Relaxed structures: P63/mmc Co(10-10) on P-3m1 La2O2S(01-11)

6 cells of Co(10-10) on 2 of La2O2S(01-11), with [0001] along [2-1-10]; the film is strained by +5.0% and +1.0% in the plane and −3.3% along its normal. The learned potential PET-MAD placed the film on the substrate, for up to three pairs of terminations. DFT then relaxed up to 6 Å on each side of the interface, with the rest of the substrate held and the rest of the film rigid, and the same atoms of each slab alone.

The strained slab of P63/mmc Co(10-10) alone (Co72), relaxed in r2SCAN+rVV10:
72
Lattice="4.0424 0 0 0 15.5305 0 0 0 25.6" pbc="T T F"
Co 3.197 1.544 7.422
Co 3.197 4.133 7.422
Co 3.197 6.721 7.422
Co 3.197 9.31 7.422
Co 3.197 11.898 7.422
Co 3.197 14.487 7.422
Co 1.176 0.25 7.895
Co 1.176 2.839 7.895
Co 1.176 5.427 7.895
Co 1.176 8.015 7.895
Co 1.176 10.604 7.895
Co 1.176 13.192 7.895
Co 3.197 0.25 9.388
Co 3.197 2.839 9.388
Co 3.197 5.427 9.388
Co 3.197 8.015 9.388
Co 3.197 10.604 9.388
Co 3.197 13.192 9.388
Co 1.176 1.544 9.959
Co 1.176 4.133 9.959
Co 1.176 6.721 9.959
Co 1.176 9.31 9.959
Co 1.176 11.898 9.959
Co 1.176 14.487 9.959
Co 3.197 1.544 11.456
Co 3.197 4.133 11.456
Co 3.197 6.721 11.456
Co 3.197 9.31 11.456
Co 3.197 11.898 11.456
Co 3.197 14.487 11.456
Co 1.176 0.25 12.058
Co 1.176 2.839 12.058
Co 1.176 5.427 12.058
Co 1.176 8.016 12.058
Co 1.176 10.604 12.058
Co 1.176 13.192 12.058
Co 3.197 0.25 13.489
Co 3.197 2.839 13.489
Co 3.197 5.427 13.489
Co 3.197 8.015 13.489
Co 3.197 10.604 13.489
Co 3.197 13.192 13.489
Co 1.176 1.544 14.177
Co 1.176 4.133 14.177
Co 1.176 6.721 14.177
Co 1.176 9.31 14.177
Co 1.176 11.898 14.177
Co 1.176 14.487 14.177
Co 3.197 1.544 15.555
Co 3.197 4.133 15.555
Co 3.197 6.721 15.555
Co 3.197 9.31 15.555
Co 3.197 11.898 15.555
Co 3.197 14.487 15.555
Co 1.176 0.25 16.243
Co 1.176 2.839 16.243
Co 1.176 5.427 16.243
Co 1.176 8.015 16.243
Co 1.176 10.604 16.243
Co 1.176 13.192 16.243
Co 3.197 0.25 17.621
Co 3.197 2.839 17.621
Co 3.197 5.427 17.621
Co 3.197 8.015 17.621
Co 3.197 10.604 17.621
Co 3.197 13.192 17.621
Co 1.176 1.544 18.309
Co 1.176 4.133 18.309
Co 1.176 6.721 18.309
Co 1.176 9.31 18.309
Co 1.176 11.898 18.309
Co 1.176 14.487 18.309
